Relaxed structures: P-3m1 Sc2C(01-11) on Pnma Ru4Si3(001)

2 cells of Sc2C(01-11) on 2 of Ru4Si3(001), with [2-1-10] along [1-10]; the film is strained by +0.0% and −1.5% in the plane and +0.4% along its normal. The learned potential PET-MAD placed the film on the substrate, for up to three pairs of terminations. DFT then relaxed up to 6 Å on each side of the interface, with the rest of the substrate held and the rest of the film rigid, and the same atoms of each slab alone.

The interface (10 C, 32 Ru, 20 Sc and 24 Si atoms), relaxed in r2SCAN+rVV10:
86
Lattice="4.0071 5.1723 0 -4.0071 5.1723 0 0 0 40.96" pbc="T T F"
Ru 0.999 1.693 6.623
Si -3.003 4.391 6.596
Si 1.004 4.391 6.596
Ru 1 6.865 6.623
Si -1.004 5.992 7.581
Si 3.003 5.992 7.581
Ru -1.001 3.535 7.669
Ru -1.001 8.707 7.669
Si 1.002 2.562 8.829
Si 1.002 7.734 8.829
Ru -3.006 5.17 8.944
Ru 1.001 5.17 8.944
Ru -1.001 1.77 9.885
Ru -1.001 6.943 9.885
Si -1 4.485 10.191
Si 3.007 4.485 10.191
Ru 1.003 3.389 11.088
Ru 1.003 8.561 11.088
Ru -3.005 5.968 11.555
Ru 1.002 5.968 11.555
Si -1.002 1.945 12.346
Si -1.002 7.117 12.346
Ru -1.002 4.352 12.784
Ru 3.005 4.352 12.784
Ru 1.002 2.539 13.765
Si -3.005 5.148 13.822
Si 1.002 5.148 13.822
Ru 1.002 7.711 13.765
Si -1.002 3.367 15.015
Si -1.002 8.54 15.015
Ru -1.002 6.068 15.084
Ru 3.005 6.068 15.084
Ru -3.005 4.276 16.1
Ru 1.002 4.276 16.1
Si 1.002 1.805 16.169
Si 1.002 6.977 16.169
Ru -1.009 2.608 17.417
Si -1.017 5.165 17.351
Si 3.024 5.162 17.355
Ru -0.998 7.797 17.408
Ru 1.006 5.947 18.37
Ru -3.007 5.994 18.416
Si 1.01 3.178 18.947
Si 1.002 8.315 18.971
Ru -1.006 4.359 19.637
Ru 3.017 4.372 19.654
Ru -1.062 1.782 20.13
Ru -0.899 6.96 20.065
Si 0.987 5.593 20.741
Si -3.014 5.854 20.853
Ru 1.063 3.191 21.482
Ru 0.974 8.779 21.571
Ru -0.914 5.159 22.215
Si -0.981 2.584 22.335
Si -0.903 7.554 22.287
Ru 2.706 5.235 22.364
C -2.092 3.792 23.552
Sc -2.868 6.218 23.684
C -0.653 6.61 24.007
Sc 1.611 6.807 24.297
Sc -0.555 8.996 24.302
Sc 0.013 4.223 24.395
Sc -0.659 6.621 26.326
Sc -2.521 4.031 26.457
C -0.369 4.393 26.637
C 1.602 6.987 26.607
Sc -0.159 2.13 26.923
Sc 1.848 4.765 26.966
Sc -0.543 4.522 28.916
Sc 1.461 7.108 28.916
C -0.322 2.29 29.209
C 1.682 4.876 29.209
Sc 1.891 2.642 29.509
Sc 3.894 5.228 29.509
Sc -0.478 2.411 31.5
Sc 1.526 4.997 31.5
C 1.745 2.763 31.761
C 3.749 5.349 31.761
Sc -2.031 5.684 31.957
Sc -0.027 8.27 31.957
Sc 1.69 2.802 34.011
Sc 3.693 5.388 34.011
C -2.089 5.727 34.188
C -0.086 8.313 34.188
Sc -1.984 3.574 34.479
Sc 0.019 6.16 34.479

The strained slab of P-3m1 Sc2C(01-11) alone (10 C and 20 Sc atoms), relaxed in r2SCAN+rVV10:
30
Lattice="4.0071 5.1723 0 -4.0071 5.1723 0 0 0 24" pbc="T T F"
Sc -2.636 6.199 6.754
Sc -0.632 8.785 6.753
C -2.515 4.037 7.019
C -0.511 6.623 7.019
Sc -0.272 4.369 7.183
Sc 1.732 6.955 7.184
Sc -2.572 4.082 9.246
Sc -0.568 6.668 9.246
C -0.35 4.431 9.442
C 1.653 7.017 9.442
Sc -0.129 2.191 9.711
Sc 1.874 4.777 9.711
Sc -0.487 4.535 11.71
Sc 1.517 7.121 11.71
C -0.266 2.303 12.003
C 1.738 4.889 12.003
Sc 1.946 2.654 12.303
Sc 3.95 5.24 12.303
Sc -0.422 2.424 14.293
Sc 1.581 5.01 14.293
C 1.801 2.775 14.555
C 3.805 5.361 14.555
Sc -1.975 5.696 14.751
Sc 0.028 8.282 14.751
Sc 1.745 2.814 16.805
Sc 3.749 5.401 16.805
C -2.033 5.74 16.982
C -0.03 8.326 16.982
Sc -1.929 3.587 17.273
Sc 0.075 6.173 17.273

The interface (10 C, 32 Ru, 20 Sc and 24 Si atoms), relaxed in r2SCAN+rVV10:
86
Lattice="4.0071 5.1723 0 -4.0071 5.1723 0 0 0 43.2" pbc="T T F"
Si 1.004 2.55 7.562
Si 1.004 7.722 7.562
Ru -3.001 5.031 7.661
Ru 1.006 5.031 7.661
Ru -0.999 1.786 8.481
Ru -0.999 6.959 8.481
Si -0.996 4.556 8.935
Si 3.011 4.556 8.935
Ru 1.004 3.359 9.81
Ru 1.004 8.531 9.81
Ru -3.004 5.948 10.229
Ru 1.003 5.948 10.229
Si -0.999 1.975 10.936
Si -0.999 7.147 10.936
Ru -1.002 4.358 11.439
Ru 3.006 4.358 11.439
Ru 1.002 2.539 12.429
Ru 1.002 7.711 12.429
Si -3.005 5.148 12.485
Si 1.002 5.148 12.485
Si -1.002 3.367 13.678
Ru -1.002 6.068 13.747
Ru 3.005 6.068 13.747
Si -1.002 8.54 13.678
Si 1.002 1.805 14.832
Ru -3.005 4.276 14.764
Ru 1.002 4.276 14.764
Si 1.002 6.977 14.832
Si -1.002 5.197 16.026
Si 3.005 5.197 16.026
Ru -1.002 2.633 16.082
Ru -1.002 7.806 16.082
Ru -3.005 5.992 17.064
Ru 1.002 5.992 17.064
Si 1.002 3.228 17.501
Si 1.002 8.4 17.501
Ru -1.002 4.376 18.292
Ru 3.005 4.376 18.292
Ru -0.994 6.969 18.747
Ru -1.033 1.774 18.763
Si 1.002 5.771 19.526
Si -3.03 5.873 19.655
Ru 0.998 3.357 19.962
Ru 1.019 8.651 20.036
Ru -0.913 5.265 20.895
Si -1.003 2.582 20.995
Ru 2.909 5.137 20.988
Si -0.949 7.771 21.018
Ru 0.964 1.529 22.103
Si 0.917 4.457 22.213
Ru 1.138 6.898 22.433
Si 0.718 9.416 22.399
Ru -1.131 3.663 23.225
Si -0.915 6.08 23.19
Ru -1.383 8.545 23.373
Si 3.256 6.022 23.52
Sc 1.291 5.399 25.056
C -0.411 0.725 25.422
Sc -0.489 2.925 25.425
C 1.803 3.259 25.455
Sc -2.14 6.23 25.55
Sc -0.001 8.802 25.559
Sc -0.441 0.757 27.645
Sc 1.636 3.378 27.624
C -2.238 6.311 27.923
C -0.178 8.897 27.946
Sc -1.998 4.096 28.223
Sc -0.005 6.667 28.186
Sc -2.37 6.441 30.188
Sc -0.367 9.027 30.188
C -2.149 4.21 30.481
C -0.146 6.796 30.481
Sc 0.063 4.561 30.781
Sc 2.067 7.147 30.781
Sc -2.305 4.33 32.771
Sc -0.302 6.917 32.771
C -0.082 4.682 33.033
C 1.922 7.268 33.033
Sc 0.149 2.431 33.229
Sc 2.152 5.017 33.229
Sc -0.138 4.721 35.283
Sc 1.866 7.307 35.283
C 0.091 2.474 35.46
C 2.094 5.06 35.46
Sc 0.195 0.321 35.751
Sc 2.199 2.907 35.751

The interface (10 C, 32 Ru, 20 Sc and 24 Si atoms), relaxed in r2SCAN+rVV10:
86
Lattice="4.0071 5.1723 0 -4.0071 5.1723 0 0 0 40.96" pbc="T T F"
Ru -0.998 2.197 6.55
Si -1.001 4.886 6.634
Si 3.006 4.886 6.634
Ru -0.998 7.369 6.55
Ru 1.008 3.312 7.337
Ru 1.008 8.485 7.337
Ru -3.005 5.832 7.773
Ru 1.002 5.832 7.773
Si -1 1.732 8.827
Si -1 6.904 8.827
Ru -1 4.321 9.057
Ru 3.007 4.321 9.057
Ru 1.002 2.518 9.975
Ru 1.002 7.69 9.975
Si -3.004 5.127 10.077
Si 1.003 5.127 10.077
Si -1.002 3.367 11.261
Ru -1.002 6.068 11.33
Ru 3.005 6.068 11.33
Si -1.002 8.54 11.261
Ru -3.005 4.276 12.346
Ru 1.002 4.276 12.346
Si 1.002 1.805 12.415
Si 1.002 6.977 12.415
Si -1.002 5.197 13.608
Si 3.005 5.197 13.608
Ru -1.002 2.633 13.664
Ru -1.002 7.806 13.664
Ru -3.005 5.992 14.646
Ru 1.002 5.992 14.646
Si 1.002 3.228 15.084
Si 1.002 8.4 15.084
Ru -1.002 4.376 15.875
Ru 3.005 4.376 15.875
Ru -1.002 1.79 16.356
Ru -1.002 6.962 16.356
Si -2.998 5.827 17.159
Si 1.007 5.914 17.249
Ru 1.006 3.486 17.507
Ru 0.99 8.574 17.534
Ru -1.018 5.184 18.547
Si -1.015 2.611 18.579
Ru 3.047 5.212 18.636
Si -0.999 7.83 18.619
Ru 1.05 1.803 19.693
Si -2.972 4.392 19.721
Si 1.038 4.338 19.787
Ru 0.96 6.791 19.778
Ru -1.07 3.36 20.842
Si -1.053 6.063 20.953
Ru -0.868 8.587 21.011
Si 2.806 6.006 21.128
Si 1.09 2.62 21.924
Ru -3.118 5.345 21.975
Ru 0.734 5.083 22.138
Si 1.285 7.723 22.285
Sc -0.709 7.139 23.814
Sc -2.506 4.674 24.2
C -0.201 5.016 24.198
C 1.593 7.65 24.195
Sc -0.126 2.811 24.305
Sc 2.006 5.394 24.36
Sc -0.368 5.135 26.38
Sc 1.567 7.689 26.416
C -0.223 2.895 26.666
C 1.826 5.48 26.706
Sc 2.008 3.246 26.945
Sc 0.011 0.678 26.982
Sc -0.369 3.027 28.947
Sc 1.635 5.614 28.947
C -0.148 0.796 29.24
C 1.856 3.382 29.24
Sc -1.942 6.32 29.54
Sc 0.061 8.906 29.54
Sc -0.304 0.917 31.53
Sc 1.7 3.503 31.53
C -2.088 6.441 31.792
C -0.084 9.027 31.792
Sc -1.857 4.189 31.988
Sc 0.147 6.775 31.988
Sc -2.143 6.48 34.042
Sc -0.14 9.066 34.042
C -1.915 4.233 34.219
C 0.088 6.819 34.219
Sc 0.193 4.666 34.51
Sc 2.197 7.252 34.51
